Relaxed surfaces of Ni24SbGe4Mn3 (Pm-3m)

Miller indices refer to the conventional cell with roughly a = 7.1 Å. A slab's termination, or an adsorbate's site, needn't be the most stable one. Unless it was free, the lattice is the bulk crystal's, which may come from another functional.

A (111) slab (12 Ge, 9 Mn, 72 Ni and 3 Sb atoms, net moment 66.1 μB), relaxed in r2SCAN with the first 32 atoms held:
96
Lattice="10.079 0 0 5.0395 8.7287 0 0 0 24.6126" pbc="T T F"
Ni 5.04 1.428 11.329
Ge 2.52 1.455 11.292
Ge 7.559 1.455 11.292
Ni 10.079 1.481 11.255
Ni 8.824 3.646 11.292
Ni 11.334 3.646 11.292
Ni 3.757 3.65 11.329
Ni 6.322 3.65 11.329
Ge 5.04 5.819 11.292
Ni 7.569 5.819 11.292
Ge 10.079 5.819 11.292
Ni 12.589 5.819 11.292
Ni 6.322 7.988 11.255
Ni 8.824 7.992 11.292
Ni 11.334 7.992 11.292
Ni 13.836 7.988 11.255
Sb 0 0 13.349
Ni 2.566 0 13.349
Mn 5.04 0 13.349
Ni 7.514 0 13.349
Ni 1.283 2.222 13.349
Ni 8.796 2.222 13.349
Mn 2.52 4.364 13.349
Mn 7.559 4.364 13.349
Ni 10.079 4.37 13.341
Ni 3.757 6.507 13.349
Ni 6.322 6.507 13.349
Ni 8.824 6.544 13.341
Ni 11.334 6.544 13.341
Ni 3.785 2.185 13.358
Ni 6.294 2.185 13.358
Ni 5.04 4.358 13.358
Ge 0 0 7.164
Ni 2.508 0.01 7.23
Ni 7.571 0.01 7.23
Ni 1.263 2.167 7.23
Ni 3.745 2.162 7.187
Ni 6.334 2.162 7.187
Ni 8.816 2.167 7.23
Ni 5.04 4.404 7.187
Ge 7.575 4.373 7.16
Ni 10.079 4.383 7.233
Ge 12.583 4.373 7.16
Ni 8.835 6.537 7.233
Ni 11.323 6.537 7.233
Ni 3.794 6.551 7.23
Ni 6.285 6.551 7.23
Ge 10.079 8.711 7.16
Ni 1.255 0.725 9.232
Ni 3.759 0.689 9.241
Ni 6.32 0.689 9.241
Ni 8.824 0.725 9.232
Ni 2.476 2.911 9.241
Sb 5.04 2.91 9.226
Ni 7.603 2.911 9.241
Mn 10.079 2.917 9.23
Ni 3.756 5.129 9.241
Ni 6.323 5.129 9.241
Ni 8.823 5.094 9.246
Ni 11.335 5.094 9.246
Ni 5.04 7.279 9.232
Mn 7.566 7.27 9.23
Ni 10.079 7.27 9.246
Mn 12.593 7.27 9.23
Ni 3.765 0.734 15.412
Ni 6.314 0.734 15.412
Ni 1.3 0.75 15.442
Ni 8.779 0.75 15.442
Ni 2.518 2.894 15.412
Ge 5.04 2.91 15.352
Ni 7.561 2.894 15.412
Ge 10.079 2.939 15.373
Ni 3.793 5.101 15.412
Ni 6.287 5.101 15.412
Ni 8.836 5.102 15.382
Ni 11.322 5.102 15.382
Ni 5.04 7.228 15.442
Ge 7.585 7.259 15.373
Ni 10.079 7.254 15.382
Ge 12.573 7.259 15.373
Ni 5.04 1.468 17.349
Ni 3.791 3.63 17.349
Ni 6.288 3.63 17.349
Ni 10.079 1.459 17.368
Ni 8.817 3.616 17.364
Ni 11.341 3.616 17.364
Ni 7.54 5.828 17.364
Ni 12.618 5.828 17.364
Ni 6.303 7.999 17.368
Ni 8.802 8.014 17.364
Ni 11.356 8.014 17.364
Ni 13.855 7.999 17.368
Mn 2.523 1.457 17.61
Mn 7.556 1.457 17.61
Mn 5.04 5.815 17.61
Sb 10.079 5.819 17.907

A (100) slab (8 Ge, 6 Mn, 48 Ni and 2 Sb atoms, net moment 44.2 μB), relaxed in r2SCAN with the first 32 atoms held:
64
Lattice="7.127 0 0 0 7.127 0 0 0 26.745" pbc="T T F"
Ge 0 0 10.703
Mn 3.563 0 10.703
Ni 1.789 1.789 10.703
Ni 5.338 1.789 10.703
Mn 0 3.563 10.703
Ge 3.563 3.563 10.703
Ni 1.789 5.338 10.703
Ni 5.338 5.338 10.703
Ni 1.814 0 12.453
Ni 5.313 0 12.453
Ni 0 1.814 12.453
Ni 3.563 1.789 12.478
Ni 1.789 3.563 12.478
Ni 5.338 3.563 12.478
Ni 0 5.313 12.453
Ni 3.563 5.338 12.478
Sb 0 0 14.267
Ge 3.563 0 14.267
Ni 1.814 1.814 14.267
Ni 5.313 1.814 14.267
Ge 0 3.563 14.267
Mn 3.563 3.563 14.267
Ni 1.814 5.313 14.267
Ni 5.313 5.313 14.267
Ni 1.814 0 16.081
Ni 5.313 0 16.081
Ni 0 1.814 16.081
Ni 3.563 1.789 16.056
Ni 1.789 3.563 16.056
Ni 5.338 3.563 16.056
Ni 0 5.313 16.081
Ni 3.563 5.338 16.056
Sb 0 0 6.817
Mn 3.563 3.563 7.084
Ni 1.779 1.779 7.24
Ni 5.348 1.779 7.24
Ni 1.779 5.348 7.24
Ni 5.348 5.348 7.24
Ge 3.563 0 7.285
Ge 0 3.563 7.285
Ni 3.563 1.802 8.941
Ni 1.802 3.563 8.941
Ni 5.325 3.563 8.941
Ni 3.563 5.325 8.941
Ni 1.764 0 8.954
Ni 5.363 0 8.954
Ni 0 1.764 8.954
Ni 0 5.363 8.954
Ge 0 0 17.842
Ni 1.783 1.783 17.829
Ni 5.344 1.783 17.829
Ge 3.563 3.563 17.803
Ni 1.783 5.344 17.829
Ni 5.344 5.344 17.829
Mn 3.563 0 17.858
Mn 0 3.563 17.858
Ni 1.777 0 19.518
Ni 5.349 0 19.518
Ni 0 1.777 19.518
Ni 3.563 1.797 19.508
Ni 1.797 3.563 19.508
Ni 5.33 3.563 19.508
Ni 0 5.349 19.518
Ni 3.563 5.33 19.508

A (110) slab (12 Ge, 9 Mn, 72 Ni and 3 Sb atoms, net moment 66.5 μB), relaxed in r2SCAN with the first 40 atoms held:
96
Lattice="7.127 0 0 0 10.079 0 0 0 29.3986" pbc="T T F"
Sb 0 0 12.18
Ge 3.563 0 12.18
Ni 3.563 2.53 12.18
Ni 0 2.566 12.18
Mn 0 5.04 12.18
Ge 3.563 5.04 12.18
Ni 0 7.514 12.18
Ni 3.563 7.549 12.18
Ni 1.789 3.785 13.434
Ni 5.338 3.785 13.434
Ni 1.789 6.294 13.434
Ni 5.338 6.294 13.434
Ni 1.814 1.283 13.462
Ni 5.313 1.283 13.462
Ni 1.814 8.796 13.462
Ni 5.313 8.796 13.462
Ni 0 0 14.745
Ni 3.563 0 14.709
Ge 0 2.52 14.699
Mn 3.563 2.52 14.699
Ni 0 5.04 14.654
Ni 3.563 5.04 14.689
Ge 0 7.559 14.699
Mn 3.563 7.559 14.699
Ni 1.814 3.757 15.936
Ni 5.313 3.757 15.936
Ni 1.814 6.322 15.936
Ni 5.313 6.322 15.936
Ni 1.789 1.255 15.964
Ni 5.338 1.255 15.964
Ni 1.789 8.824 15.964
Ni 5.338 8.824 15.964
Mn 0 0 17.219
Ge 3.563 0 17.219
Ni 0 2.474 17.219
Ni 3.563 2.51 17.219
Sb 0 5.04 17.219
Ge 3.563 5.04 17.219
Ni 0 7.605 17.219
Ni 3.563 7.569 17.219
Sb 0 5.04 6.965
Mn 0 0 7.073
Ni 0 2.517 7.353
Ni 0 7.562 7.353
Ni 1.732 1.249 8.455
Ni 5.395 1.249 8.455
Ni 1.774 3.791 8.474
Ni 5.353 3.791 8.474
Ni 1.774 6.289 8.474
Ni 5.353 6.289 8.474
Ni 1.732 8.83 8.455
Ni 5.395 8.83 8.455
Ni 0 0 9.609
Ni 3.563 0 9.598
Mn 3.563 2.518 9.569
Ni 3.563 5.04 9.637
Mn 3.563 7.561 9.569
Ge 0 2.553 9.742
Ni 0 5.04 9.694
Ge 0 7.526 9.742
Ni 1.838 1.282 10.909
Ni 5.289 1.282 10.909
Ni 1.812 3.781 10.93
Ni 5.315 3.781 10.93
Ni 1.812 6.298 10.93
Ni 5.315 6.298 10.93
Ni 1.838 8.797 10.909
Ni 5.289 8.797 10.909
Ni 1.761 1.256 18.471
Ni 5.366 1.256 18.471
Ni 1.789 3.749 18.498
Ni 5.338 3.749 18.498
Ni 1.789 6.33 18.498
Ni 5.338 6.33 18.498
Ni 1.761 8.823 18.471
Ni 5.366 8.823 18.471
Ni 3.563 0 19.651
Mn 3.563 2.508 19.717
Ni 3.563 5.04 19.663
Mn 3.563 7.571 19.717
Ni 0 0 19.775
Ni 0 5.04 19.835
Ge 0 2.502 19.87
Ge 0 7.577 19.87
Ni 1.792 1.24 20.939
Ni 5.334 1.24 20.939
Ni 1.792 8.839 20.939
Ni 5.334 8.839 20.939
Ni 1.799 3.792 20.951
Ni 5.328 3.792 20.951
Ni 1.799 6.287 20.951
Ni 5.328 6.287 20.951
Ge 3.563 0 22.071
Ni 3.563 2.515 22.124
Ge 3.563 5.04 22.083
Ni 3.563 7.564 22.124
